Relaxed surfaces of Sb8FeF64B7 (Pm)

Miller indices refer to the conventional cell with roughly a = 11.4 Å, b = 13.1 Å, c = 7.4 Å, beta = 112.6°. A slab's termination, or an adsorbate's site, needn't be the most stable one. Unless it was free, the lattice is the bulk crystal's, which may come from another functional.

A (120) slab (14 B, 128 F, 2 Fe and 16 Sb atoms, net moment 6 μB), relaxed in r2SCAN+rVV10 with the first 91 atoms held:
160
Lattice="7.4099 0 0 -1.9263 25.0317 0 0 0 29.1095" pbc="T T F"
F 5.328 1.409 11.36
F -0.921 20.383 11.448
F 3.357 8.141 11.622
Sb 3.728 2.199 11.828
Sb -0.94 14.72 11.82
F 1.703 2.521 12.024
F -0.179 11.415 11.951
F 4.445 15.034 12.028
F 0.624 0.443 12.097
F 6.032 8.823 12.055
F 3.248 13.023 12.093
F 2.623 23.648 12.15
F 1.498 21.601 12.221
Sb -0.53 21.905 12.414
Fe 4.083 9.473 12.467
Sb 0.295 9.74 12.637
F -0.505 16.279 12.708
F 1.05 18.726 12.802
F 4.163 3.666 12.86
F 4.125 20.177 12.894
F 5.312 22.724 12.934
F 2.18 10.245 12.957
B 2.035 22.828 13
F 5.747 6.085 13.114
F 1.137 7.482 13.165
F 3.519 1.089 13.311
F 4.847 10.794 13.306
F 0.625 23.345 13.327
F 6.336 13.736 13.39
F 3.075 17.817 13.577
F 6.616 2.383 13.722
F 1.879 14.972 13.766
F 0.334 5.108 13.882
F 4.056 8.532 13.94
B 1.636 18.352 13.921
F -0.368 20.966 14.014
F 5.792 18.355 14.088
F 2.623 22.409 14.104
B 6.305 5.647 14.219
F 3.05 5.8 14.151
F 1.255 12.413 14.333
F 4.076 24.834 14.272
F -0.179 9.833 14.444
Sb 4.23 19.232 14.487
F 2.197 19.586 14.643
Sb 1.488 6.533 14.774
F 1.079 17.538 14.788
F 1.053 1.016 15.043
F 2.172 3.065 14.974
F 5.718 4.794 15.035
F 6.865 6.826 15.028
F 4.868 15.636 15.006
F 3.725 13.602 15.087
Sb 6.422 1.317 15.233
Sb 1.69 13.929 15.294
F 4.6 20.709 15.518
F 4.821 2.088 15.723
F 1.858 8.096 15.671
B 1.585 2.226 15.81
F 3.248 10.647 15.839
F 0.137 14.767 15.826
B 4.286 14.8 15.847
F -1.302 23.139 15.778
F 1.593 24.512 15.846
F 6.336 12.123 15.931
F 3.879 18.18 16.03
F 0.172 2.76 16.148
F 2.874 15.356 16.2
F 1.383 5.496 16.308
F 4.3 6.845 16.544
F 5.304 9.732 16.516
F 0.636 22.17 16.639
F -0.612 19.328 16.65
F 6.616 0.404 16.842
F 2.172 1.827 16.925
B 3.897 10.223 16.9
F 1.879 12.991 16.889
B -0.771 22.727 16.919
F 0.66 10.332 17.022
F 4.868 14.396 16.961
F 3.402 22.884 16.966
F 3.747 4.275 17.11
F -1.311 17.065 17.284
Sb 6.47 11.123 17.49
Sb 1.802 23.644 17.482
F 2.563 20.339 17.613
F 4.445 11.445 17.685
F 1.364 17.747 17.717
F -0.223 23.958 17.69
F 3.366 9.367 17.759
F -1.42 21.947 17.755
F 1.579 10.95 6.971
F 5.843 9.425 7.056
F 0.494 8.706 7.927
F 2.058 18.395 8.026
F 6.718 6.056 8.131
B 6.465 9.251 8.198
F 3.209 9.333 8.427
F 5.956 3.53 8.626
F 1.354 15.845 8.575
Sb 1.625 10.235 8.676
F -0.41 10.602 8.722
F 5.936 8.576 9.199
F 2.179 6.658 9.449
F 3.817 17.037 9.445
F 4.941 19.089 9.372
F 1.027 4.629 9.527
F 1.998 11.836 9.507
Sb 1.783 17.36 9.538
Sb 6.405 5.011 9.633
F 0.177 18.172 9.948
F 4.821 5.845 10.07
F 3.364 14.213 10.119
F 0.529 1.706 10.166
F 3.594 3.171 10.248
F -1.138 15.575 10.178
B 4.334 18.273 10.204
B 1.58 5.84 10.289
F 1.233 9.386 10.325
F 2.911 18.802 10.498
F 0.167 6.399 10.615
F 2.573 0.804 10.86
F -0.342 22.949 10.891
F 4.052 10.407 10.989
F 5.302 13.245 10.981
B 1.16 1.299 11.248
F 6.499 4.053 11.224
F 1.884 16.463 11.164
B 3.896 13.805 11.258
F 0.642 13.929 11.288
F 4.892 17.883 11.339
F 2.148 5.43 11.41
F -0.124 7.636 17.717
F 6.227 5.553 17.82
Sb 4.196 5.786 18.076
Fe -0.595 18.403 18.129
Sb 3.031 18.67 18.323
F 4.184 0.173 18.361
F -0.493 12.593 18.515
F 2.602 6.533 18.63
B 6.74 6.805 18.589
F 4.905 19.227 18.595
F 1.29 15.028 18.825
F 5.324 7.279 18.94
F 6.238 10.034 18.977
F 3.996 16.462 19.046
F 0.187 19.715 18.955
F 1.656 22.674 19.05
F 3.287 14.005 19.516
F -0.667 17.489 19.612
F 4.467 4.865 19.657
F -0.04 6.427 19.678
B 1.836 14.465 19.883
F 5.984 14.773 19.885
F 2.599 18.854 20.129
F 1.246 13.519 20.575
Sb 4.386 15.386 20.558
F 2.351 15.566 20.837
F 4.729 16.853 21.617
F 4.337 14.183 21.962

A (010) slab (7 B, 64 F, 1 Fe and 8 Sb atoms, net moment 3 μB), relaxed in r2SCAN+rVV10 with the first 33 atoms held:
80
Lattice="7.4099 0 0 2.7418 10.5683 0 0 0 28.2131" pbc="T T F"
F 2.126 7.215 11.356
Fe 1.341 0.65 12.514
Sb 4.964 0.967 12.514
F 6.848 1.565 12.514
F 2.105 2.215 12.514
F 5.923 4.133 12.514
F 8.393 5.54 12.514
Sb 6.358 5.927 12.514
F 4.805 6.92 12.514
B 8.954 6.96 12.514
F 7.542 7.618 12.514
F 3.357 9.641 12.514
F 6.032 10.449 12.514
F 2.126 7.215 13.672
F 4.489 2.013 13.99
F 3.594 4.744 14.018
F 8.547 9.912 14.17
F 1.314 0.645 14.261
F 6.548 5.99 14.363
F 7.916 3.448 14.732
F 5.747 8.704 14.875
F 2.562 3.038 15.793
B 1.155 3.659 15.856
F 5.328 3.816 15.899
Sb 3.728 4.734 15.871
F 1.703 5.111 15.863
F 3.05 9.019 15.903
F 6.526 1.204 15.957
F 4.163 6.526 15.957
F 7.744 8.29 16.047
B 6.305 8.926 16.043
Sb 8.898 9.972 16.037
F 6.865 10.356 16.095
F 8.807 9.709 7.067
F 3.277 4.56 7.384
F 5.744 8.464 7.889
F 7.911 3.45 8.156
F 6.545 1.156 8.841
F 6.883 10.278 8.833
Sb 8.91 9.923 8.9
F 7.785 8.224 9.033
B 6.338 8.836 8.997
F 5.231 3.812 9.069
F 4.091 6.501 9.07
F 3.1 9.038 9.084
Sb 3.627 4.717 9.198
B 1.048 3.672 9.332
F 2.452 3.037 9.372
F 1.616 5.124 9.354
F 5.798 8.709 10.189
F 7.82 3.443 10.461
F 6.541 5.993 10.663
F 1.305 0.653 10.767
F 8.587 9.985 10.771
F 4.497 2.017 11.037
F 3.621 4.743 11.056
F 8.032 3.393 17.038
F 5.715 8.645 17.188
F 6.598 5.927 17.339
F 1.418 0.535 17.445
F 3.521 4.597 17.719
F 4.518 1.872 17.944
F 8.793 9.917 17.891
F 2.205 7.169 17.992
B 3.945 1.663 19.116
F 2.527 2.274 19.107
F 8.501 5.44 19.105
F 3.414 0.207 19.16
F 6.012 4.024 19.167
Sb 6.472 5.81 19.191
B 9.047 6.879 19.151
F 7.634 7.514 19.183
Sb 1.391 0.568 19.308
F 4.875 6.733 19.269
F 7.206 1.493 19.382
F 3.709 9.345 19.45
F 4.538 1.942 20.254
F 2.239 7.088 20.299
F 6.734 5.851 21.024
F 1.727 0.76 21.119
